Relaxed structures: P63/mmc NiAs(10-11) on Pnma NiSi(001)

5 cells of NiAs(10-11) on 6 of NiSi(001), with [11-2-3] along [1-10]; the film is strained by −0.4% and −3.2% in the plane and +2.2% along its normal. The learned potential PET-MAD placed the film on the substrate, for up to three pairs of terminations. DFT then relaxed up to 6 Å on each side of the interface, with the rest of the substrate held and the rest of the film rigid, and the same atoms of each slab alone.

The interface (50 As, 110 Ni and 60 Si atoms), relaxed in r2SCAN+rVV10:
220
Lattice="3.3285 5.109 0 -13.314 10.218 0 0 0 40.32" pbc="T T F"
Si -0.831 0.936 7.222
Si -7.488 6.045 7.222
Si -4.159 6.045 7.222
Si -0.831 6.045 7.222
Si -10.816 11.154 7.222
Si -7.488 11.154 7.222
Ni -2.497 2.421 7.639
Ni 0.832 2.421 7.639
Ni -9.154 7.531 7.639
Ni -5.825 7.531 7.639
Ni -2.497 7.53 7.639
Ni -9.154 12.639 7.639
Ni -5.824 5.022 8.301
Ni -2.496 5.022 8.301
Ni 0.833 5.022 8.301
Ni -12.481 10.131 8.301
Ni -9.153 10.131 8.301
Ni -5.824 10.131 8.301
Si -4.161 3.463 8.776
Si -0.832 3.463 8.776
Si -10.818 8.572 8.776
Si -7.489 8.572 8.776
Si -4.161 8.572 8.776
Si -10.818 13.681 8.776
Si 0.832 1.612 9.793
Si -5.825 6.721 9.793
Si -2.496 6.721 9.793
Si 0.832 6.721 9.793
Si -9.153 11.83 9.793
Si -5.825 11.83 9.793
Ni -4.161 5.133 10.348
Ni -0.833 5.133 10.348
Ni 2.496 5.133 10.348
Ni -10.818 10.242 10.348
Ni -7.49 10.242 10.348
Ni -4.161 10.242 10.348
Ni -0.832 2.599 11.009
Ni -7.489 7.708 11.009
Ni -4.161 7.708 11.009
Ni -0.832 7.708 11.009
Ni -10.818 12.817 11.009
Ni -7.489 12.816 11.009
Si -2.496 4.193 11.606
Si 0.833 4.193 11.606
Si -9.153 9.302 11.606
Si -5.824 9.302 11.606
Si -2.496 9.302 11.606
Si -9.153 14.411 11.606
Si -0.832 0.914 12.52
Si -7.489 6.023 12.52
Si -4.161 6.023 12.52
Si -0.832 6.023 12.52
Si -10.818 11.132 12.52
Si -7.489 11.132 12.52
Ni -2.496 2.513 13.109
Ni 0.832 2.513 13.109
Ni -9.153 7.622 13.109
Ni -5.825 7.622 13.109
Ni -2.496 7.622 13.109
Ni -9.153 12.731 13.109
Ni -5.825 5.068 13.791
Ni -2.496 5.068 13.791
Ni 0.832 5.068 13.791
Ni -12.482 10.177 13.791
Ni -9.153 10.177 13.791
Ni -5.825 10.177 13.791
Si -4.161 3.469 14.38
Si -0.832 3.469 14.38
Si -10.818 8.578 14.38
Si -7.489 8.578 14.38
Si -4.161 8.578 14.38
Si -10.818 13.687 14.38
Si 0.825 1.629 15.301
Si -2.547 6.734 15.308
Si 0.805 6.728 15.3
Si -5.843 6.751 15.264
Si -9.093 11.876 15.326
Si -5.765 11.867 15.312
Ni -4.228 5.127 15.887
Ni -0.874 5.111 15.919
Ni 2.453 5.123 15.922
Ni -4.132 10.245 15.918
Ni -10.764 10.3 15.861
Ni -7.426 10.282 15.935
Ni -0.849 2.521 16.544
Ni -0.865 7.623 16.547
Ni -10.822 12.863 16.534
Ni -7.418 7.732 16.576
Ni -4.247 7.696 16.562
Ni -7.389 12.835 16.575
Si -2.566 4.112 17.106
Si -9.092 14.449 17.083
Si 0.749 4.111 17.195
Si -2.508 9.168 17.184
Si -9.096 9.382 17.192
Si -5.785 9.393 17.245
Si -10.834 11.258 18.042
Si -0.851 0.776 18.148
Si -7.276 6.015 18.149
Si -4.47 6.099 18.111
Si -0.955 5.961 18.151
Si -7.37 11.241 18.235
Ni -2.443 2.389 18.54
Ni -9.082 12.767 18.512
Ni -2.647 7.436 18.632
Ni -8.905 7.7 18.663
Ni 0.53 2.46 18.826
Ni -5.994 7.774 18.769
Ni -2.969 4.883 19.208
Ni 0.75 4.934 19.34
Ni -12.276 10.147 19.311
Ni -5.657 4.679 19.412
Ni -9.263 10.337 19.352
Ni -5.592 10.271 19.398
Si -10.816 13.767 19.493
Si -10.627 8.497 19.815
Si -1.161 3.658 19.891
Si -0.825 8.09 19.911
Si -4.158 8.573 19.991
Si -7.462 9.133 19.973
Ni -1.196 5.905 20.482
Ni -4.605 6.455 20.634
Ni -7.859 7.097 20.84
Ni -9.173 13.11 20.919
As 0.947 1.535 21.151
Ni 1.782 3.61 21.61
Ni -10.851 9.95 21.568
As -8.768 11.002 21.696
As -5.323 4.399 21.847
As -5.332 10.221 21.838
As -1.882 3.041 22.075
As 0.312 5.271 22.172
As -2.836 6.173 22.153
Ni -0.811 7.464 22.233
Ni -4.02 8.219 22.299
Ni -7.408 9.145 22.315
As -6.136 7.167 22.386
As -9.507 8.135 22.356
Ni -0.913 0.991 22.494
As -9.52 14.476 22.683
Ni -10.179 12.213 23.25
Ni -6.856 11.284 23.441
Ni -0.065 3.27 23.455
Ni -3.373 4.291 23.462
Ni -3.522 10.344 23.519
As -0.727 7.326 24.609
As -10.704 10.324 24.554
As -0.681 1.261 24.749
As -4.051 8.289 24.657
As -7.405 9.293 24.672
Ni 0.547 5.242 24.846
Ni -9.584 8.238 24.821
Ni -2.844 6.235 24.895
Ni -6.183 7.226 24.878
As 1.713 3.094 24.992
As -8.385 12.227 25.003
Ni -9.467 14.316 24.976
As -1.595 4.199 25.092
As -4.967 5.166 25.072
As -5.032 11.314 25.092
Ni -2.293 2.164 26.218
Ni -2.25 8.261 26.222
Ni -5.577 9.265 26.218
Ni -8.929 10.275 26.227
Ni -12.176 11.322 26.209
As 0.476 5.188 27.306
As -2.852 6.21 27.306
As -6.181 7.232 27.306
As -9.509 8.254 27.306
As -9.509 14.384 27.306
Ni 1.678 3.127 27.554
Ni -1.65 4.149 27.554
Ni -4.979 5.171 27.554
Ni -4.979 11.302 27.554
Ni -8.308 12.323 27.554
As -0.45 2.088 27.804
As -3.778 3.109 27.804
As -3.778 9.24 27.804
As -7.106 10.262 27.804
As -10.435 11.284 27.804
Ni 2.278 5.152 28.853
Ni -1.051 6.174 28.853
Ni -4.379 7.195 28.853
Ni -7.708 8.217 28.853
Ni -11.037 9.239 28.853
As 1.681 3.115 30.04
As -1.647 4.137 30.04
As -4.976 5.159 30.04
As -4.976 11.29 30.04
As -8.304 12.312 30.04
Ni -0.454 2.042 30.267
Ni -3.782 3.064 30.267
Ni -3.782 9.194 30.267
Ni -7.111 10.216 30.267
Ni -10.439 11.238 30.267
As 0.742 6.097 30.403
As -2.587 7.119 30.403
As -5.915 8.14 30.403
As -9.244 9.162 30.403
As -12.572 10.184 30.403
Ni 0.16 4.117 31.598
Ni -3.169 5.139 31.598
Ni -6.497 6.161 31.598
Ni -6.497 12.291 31.598
Ni -9.826 13.313 31.598
As -0.418 2.102 32.743
As -3.747 3.124 32.743
Ni 0.805 6.274 32.667
Ni -2.524 7.296 32.667
Ni -5.852 8.318 32.667
Ni -9.181 9.339 32.667
As -3.747 9.254 32.743
As -7.075 10.276 32.743
Ni -12.509 10.361 32.667
As -10.404 11.298 32.743
As 2.008 4.241 33.177
As -1.32 5.263 33.177
As -4.649 6.285 33.177
As -7.977 7.307 33.177
As -7.977 13.438 33.177

The strained slab of P63/mmc NiAs(10-11) alone (50 As and 50 Ni atoms), relaxed in r2SCAN+rVV10:
100
Lattice="3.3285 5.109 0 -13.314 10.218 0 0 0 25.6" pbc="T T F"
Ni 1.937 4.044 6.833
Ni -1.385 5.06 6.838
Ni -4.717 6.085 6.834
Ni -8.046 7.106 6.838
Ni -8.041 13.235 6.835
As -1.973 2.982 7.292
As -1.973 9.116 7.293
As -5.301 10.136 7.293
As -8.631 11.158 7.293
As -11.958 12.182 7.295
Ni -0.72 1.108 7.899
Ni -0.723 7.24 7.898
Ni -4.05 8.261 7.898
Ni -7.379 9.284 7.899
Ni -10.71 10.306 7.898
As 0.49 5.249 8.007
As -2.839 6.267 8.002
As -6.168 7.29 8.003
As -9.496 8.315 8.006
As -9.498 14.439 7.999
Ni -0.112 3.18 9.043
Ni -3.439 4.201 9.043
Ni -6.768 5.223 9.043
Ni -6.768 11.354 9.043
Ni -10.095 12.374 9.044
As -0.691 1.179 10.242
As -0.691 7.309 10.242
As -4.019 8.331 10.242
As -7.348 9.354 10.242
As -10.677 10.373 10.241
Ni 0.5 5.209 10.446
Ni -2.83 6.231 10.444
Ni -6.158 7.253 10.444
Ni -9.486 8.274 10.446
Ni -9.487 14.406 10.443
As 1.691 3.126 10.628
As -1.638 4.149 10.629
As -4.966 5.17 10.628
As -4.966 11.301 10.628
As -8.294 12.323 10.629
Ni -2.228 2.125 11.799
Ni -2.228 8.255 11.799
Ni -5.556 9.277 11.799
Ni -8.885 10.299 11.799
Ni -12.213 11.32 11.799
As 0.499 5.183 12.87
As -2.83 6.205 12.87
As -6.158 7.226 12.87
As -9.487 8.248 12.87
As -9.487 14.379 12.87
Ni 1.701 3.121 13.117
Ni -1.628 4.143 13.117
Ni -4.956 5.165 13.117
Ni -4.956 11.296 13.117
Ni -8.285 12.318 13.117
As -0.427 2.082 13.367
As -3.755 3.104 13.367
As -3.755 9.235 13.367
As -7.084 10.256 13.367
As -10.412 11.278 13.367
Ni 2.3 5.146 14.416
Ni -1.028 6.168 14.416
Ni -4.357 7.19 14.416
Ni -7.685 8.212 14.416
Ni -11.014 9.233 14.416
As 1.704 3.11 15.604
As -1.625 4.132 15.604
As -4.953 5.154 15.604
As -4.953 11.284 15.604
As -8.282 12.306 15.604
Ni -0.431 2.036 15.83
Ni -3.76 3.058 15.83
Ni -3.76 9.189 15.83
Ni -7.088 10.211 15.83
Ni -10.417 11.232 15.83
As 0.764 6.091 15.967
As -2.564 7.113 15.967
As -5.893 8.135 15.967
As -9.221 9.157 15.967
As -12.55 10.178 15.967
Ni 0.182 4.112 17.162
Ni -3.146 5.133 17.162
Ni -6.475 6.155 17.162
Ni -6.475 12.286 17.162
Ni -9.803 13.308 17.162
Ni 0.828 6.268 18.231
Ni -2.501 7.29 18.231
Ni -5.83 8.312 18.231
Ni -9.158 9.334 18.231
Ni -12.487 10.356 18.231
As -0.396 2.096 18.306
As -3.724 3.118 18.306
As -3.724 9.249 18.306
As -7.053 10.271 18.306
As -10.381 11.292 18.306
As 2.031 4.236 18.74
As -1.298 5.258 18.74
As -4.626 6.279 18.74
As -7.955 7.301 18.74
As -7.955 13.432 18.74

The interface (50 As, 110 Ni and 60 Si atoms), relaxed in r2SCAN+rVV10:
220
Lattice="3.3285 5.109 0 -13.314 10.218 0 0 0 40.32" pbc="T T F"
Si -0.831 0.936 7.093
Si -7.488 6.045 7.093
Si -4.159 6.045 7.093
Si -0.831 6.045 7.093
Si -10.816 11.154 7.093
Si -7.488 11.154 7.093
Ni -2.497 2.421 7.51
Ni 0.832 2.421 7.51
Ni -9.154 7.531 7.51
Ni -5.825 7.531 7.51
Ni -2.497 7.53 7.51
Ni -9.154 12.639 7.51
Ni -5.824 5.022 8.172
Ni -2.496 5.022 8.172
Ni 0.833 5.022 8.172
Ni -12.481 10.131 8.172
Ni -9.153 10.131 8.172
Ni -5.824 10.131 8.172
Si -4.161 3.463 8.647
Si -0.832 3.463 8.647
Si -10.818 8.572 8.647
Si -7.489 8.572 8.647
Si -4.161 8.572 8.647
Si -10.818 13.681 8.647
Si 0.832 1.612 9.664
Si -5.825 6.721 9.664
Si -2.496 6.721 9.664
Si 0.832 6.721 9.664
Si -9.153 11.83 9.664
Si -5.825 11.83 9.664
Ni -4.161 5.133 10.219
Ni -0.833 5.133 10.219
Ni 2.496 5.133 10.219
Ni -10.818 10.242 10.219
Ni -7.49 10.242 10.219
Ni -4.161 10.242 10.219
Ni -0.832 2.599 10.88
Ni -7.489 7.708 10.88
Ni -4.161 7.708 10.88
Ni -0.832 7.708 10.88
Ni -10.818 12.817 10.88
Ni -7.489 12.816 10.88
Si -2.496 4.193 11.477
Si 0.833 4.193 11.477
Si -9.153 9.302 11.477
Si -5.824 9.302 11.477
Si -2.496 9.302 11.477
Si -9.153 14.411 11.477
Si -0.832 0.914 12.391
Si -7.489 6.023 12.391
Si -4.161 6.023 12.391
Si -0.832 6.023 12.391
Si -10.818 11.132 12.391
Si -7.489 11.132 12.391
Ni -2.496 2.513 12.98
Ni 0.832 2.513 12.98
Ni -9.153 7.622 12.98
Ni -5.825 7.622 12.98
Ni -2.496 7.622 12.98
Ni -9.153 12.731 12.98
Ni -5.825 5.068 13.662
Ni -2.496 5.068 13.662
Ni 0.832 5.068 13.662
Ni -12.482 10.177 13.662
Ni -9.153 10.177 13.662
Ni -5.825 10.177 13.662
Si -4.161 3.469 14.251
Si -0.832 3.469 14.251
Si -10.818 8.578 14.251
Si -7.489 8.578 14.251
Si -4.161 8.578 14.251
Si -10.818 13.687 14.251
Si 0.789 1.643 15.143
Si -5.8 6.744 15.182
Si -2.501 6.755 15.181
Si 0.832 6.759 15.187
Si -5.8 11.847 15.206
Si -9.162 11.855 15.151
Ni -10.843 10.27 15.669
Ni -4.143 5.149 15.798
Ni -0.836 5.152 15.771
Ni 2.469 5.161 15.779
Ni -7.47 10.234 15.785
Ni -4.133 10.247 15.85
Ni -10.872 12.844 16.345
Ni -7.528 12.763 16.375
Ni -0.812 2.568 16.46
Ni -7.425 7.672 16.453
Ni -4.149 7.727 16.482
Ni -0.842 7.712 16.451
Si -9.191 9.27 16.939
Si -9.17 14.389 16.949
Si 0.824 4.231 17.044
Si -2.47 4.164 17.07
Si -5.82 9.291 17.09
Si -2.456 9.319 17.128
Si -10.898 11.12 17.768
Si -0.828 6.042 17.976
Si -4.03 6.055 17.991
Si -7.67 11.138 18.034
Si -0.716 0.953 18.137
Si -7.437 6.04 18.151
Ni -9.188 7.526 18.297
Ni -9.362 12.689 18.36
Ni 1.005 2.54 18.471
Ni -2.499 2.49 18.553
Ni -5.768 7.642 18.745
Ni -2.473 7.659 18.658
Ni -12.241 10.005 19.141
Ni -9.499 10.125 19.124
Ni 0.81 5.046 19.213
Ni -5.95 10.17 19.203
Ni -2.406 5.032 19.289
Ni -5.581 5.103 19.288
Si -7.707 8.734 19.466
Si -7.554 13.281 19.613
Si -0.726 3.26 19.695
Si -4.116 8.936 19.708
Si -10.743 13.84 19.756
Si -4.071 3.435 19.902
As -2.086 6.482 21.177
As -5.539 7.136 21.179
As -9.535 11.306 21.33
Ni -4.201 5.197 21.479
As 1.294 5.374 21.477
As -12.059 9.639 21.506
Ni -0.824 4.411 21.618
As -8.661 8.358 21.647
As -6.377 10.548 21.6
As -3.079 9.536 21.846
Ni -7.631 12.586 21.796
Ni -10.591 13.324 21.94
As 0.486 2.421 21.96
As -2.849 3.341 22.064
Ni -7.649 6.348 22.104
Ni -3.559 7.4 22.824
Ni -6.747 8.565 22.949
Ni -0.305 0.388 23.005
Ni -0.283 6.444 22.992
Ni -10.133 9.602 22.979
As -4.159 5.413 23.999
As -0.859 4.43 24.108
As -7.493 12.605 24.146
As -10.81 13.665 24.23
As -7.426 6.627 24.304
Ni 0.335 2.393 24.386
Ni -3.011 3.37 24.433
Ni -2.983 9.533 24.368
Ni -6.158 10.542 24.381
Ni -9.634 11.612 24.389
As 1.531 6.437 24.636
As -1.824 7.442 24.556
As -5.025 8.432 24.552
As -8.35 9.587 24.576
As -11.733 10.525 24.576
Ni 0.962 4.412 25.735
Ni -2.391 5.451 25.702
Ni -5.608 6.429 25.736
Ni -9.052 7.52 25.73
Ni -8.984 13.605 25.753
As 0.381 2.371 26.817
As -2.947 3.393 26.817
As -2.947 9.524 26.817
As -6.276 10.545 26.817
As -9.604 11.567 26.817
Ni 1.583 6.44 27.064
Ni -1.745 7.462 27.064
Ni -5.074 8.484 27.064
Ni -8.402 9.506 27.064
Ni -11.731 10.528 27.064
As 2.784 4.379 27.314
As -0.544 5.401 27.314
As -3.873 6.423 27.314
As -7.201 7.445 27.314
As -10.53 8.466 27.314
Ni -1.146 3.356 28.416
Ni -4.474 4.378 28.416
Ni -4.474 10.508 28.416
Ni -7.803 11.53 28.416
Ni -11.131 12.552 28.416
As 1.587 6.429 29.525
As -1.742 7.451 29.525
As -5.07 8.473 29.525
As -8.399 9.495 29.525
As -11.727 10.517 29.525
Ni 2.787 4.369 29.746
Ni -0.541 5.391 29.746
Ni -3.87 6.413 29.746
Ni -7.198 7.435 29.746
Ni -10.527 8.456 29.746
As 0.649 3.288 29.945
As -2.679 4.31 29.945
As -6.008 5.332 29.945
As -6.008 11.462 29.945
As -9.336 12.484 29.945
Ni 0.062 1.281 31.115
Ni 0.062 7.412 31.115
Ni -3.267 8.434 31.115
Ni -6.595 9.456 31.115
Ni -9.924 10.477 31.115
As 2.785 4.313 32.164
As -0.544 5.335 32.164
As -3.872 6.357 32.164
As -7.201 7.379 32.164
As -10.529 8.401 32.164
Ni 0.668 3.336 32.293
Ni -2.661 4.358 32.293
Ni -5.989 5.38 32.293
Ni -5.989 11.511 32.293
Ni -9.318 12.532 32.293
As -1.409 2.489 32.862
As -1.409 8.619 32.862
As -4.737 9.641 32.862
As -8.066 10.663 32.862
As -11.394 11.685 32.862
Ni 1.335 5.526 33.328
Ni -1.994 6.548 33.328
Ni -5.322 7.57 33.328
Ni -8.651 8.592 33.328
Ni -11.979 9.614 33.328

The strained slab of P63/mmc NiAs(10-11) alone (50 As and 50 Ni atoms), relaxed in r2SCAN+rVV10:
100
Lattice="3.3285 5.109 0 -13.314 10.218 0 0 0 25.6" pbc="T T F"
As -5.507 7.124 6.822
As 1.054 5.118 6.851
As -8.646 8.576 6.92
As -8.752 14.345 6.911
As -2.098 6.531 6.951
As -3.126 3.136 7.07
As -6.342 10.277 7.052
As 0.226 2.489 7.364
Ni -1.238 4.385 7.414
Ni -7.782 6.44 7.397
As -2.984 9.658 7.42
As -9.477 11.649 7.381
Ni -10.889 13.491 7.438
Ni -4.034 5.201 7.48
Ni -7.226 12.338 7.454
Ni -0.329 0.377 8.393
Ni -3.713 7.549 8.393
Ni -10.243 9.572 8.396
Ni -0.175 6.396 8.494
Ni -6.74 8.442 8.475
Ni -3.014 3.502 9.593
Ni -6.286 10.643 9.611
As -0.837 4.413 9.651
As -4.132 5.59 9.708
As -7.465 6.489 9.652
As -7.461 12.697 9.677
As -10.803 13.712 9.682
Ni 0.398 2.39 9.812
Ni -2.891 9.546 9.838
Ni -9.596 11.611 9.817
As -1.766 7.445 9.981
As -8.383 9.507 9.989
As -11.758 10.534 9.969
As -1.763 1.408 10.057
As -5.064 8.592 10.097
Ni 0.96 4.433 11.219
Ni -2.342 5.406 11.224
Ni -5.694 6.486 11.226
Ni -9.008 7.458 11.222
Ni -9.004 13.634 11.211
As 0.378 2.373 12.272
As -2.95 3.394 12.272
As -2.95 9.525 12.272
As -6.279 10.547 12.272
As -9.607 11.569 12.272
Ni 1.58 6.442 12.52
Ni -1.748 7.464 12.52
Ni -5.077 8.486 12.52
Ni -8.405 9.508 12.52
Ni -11.734 10.529 12.52
As 2.781 4.381 12.77
As -0.547 5.403 12.77
As -3.876 6.424 12.77
As -7.204 7.446 12.77
As -10.533 8.468 12.77
Ni -1.149 3.357 13.872
Ni -4.477 4.379 13.872
Ni -4.477 10.51 13.872
Ni -7.806 11.532 13.872
Ni -11.134 12.554 13.872
As 1.584 6.431 14.981
As -1.745 7.453 14.981
As -5.074 8.475 14.981
As -8.402 9.496 14.981
As -11.73 10.518 14.981
Ni 2.784 4.371 15.201
Ni -0.544 5.393 15.201
Ni -3.873 6.414 15.201
Ni -7.201 7.436 15.201
Ni -10.53 8.458 15.201
As 0.646 3.289 15.401
As -2.682 4.311 15.401
As -6.011 5.333 15.401
As -6.011 11.464 15.401
As -9.339 12.486 15.401
Ni 0.059 1.283 16.571
Ni 0.059 7.414 16.571
Ni -3.27 8.435 16.571
Ni -6.598 9.457 16.571
Ni -9.927 10.479 16.571
As 2.782 4.315 17.619
As -0.547 5.337 17.619
As -3.876 6.359 17.619
As -7.204 7.38 17.619
As -10.533 8.402 17.619
Ni 0.665 3.338 17.749
Ni -2.664 4.36 17.749
Ni -5.992 5.381 17.749
Ni -5.992 11.512 17.749
Ni -9.321 12.534 17.749
As -1.412 2.49 18.318
As -1.412 8.621 18.318
As -4.74 9.643 18.318
As -8.069 10.665 18.318
As -11.397 11.686 18.318
Ni 1.332 5.528 18.784
Ni -1.997 6.55 18.784
Ni -5.325 7.572 18.784
Ni -8.654 8.593 18.784
Ni -11.982 9.615 18.784
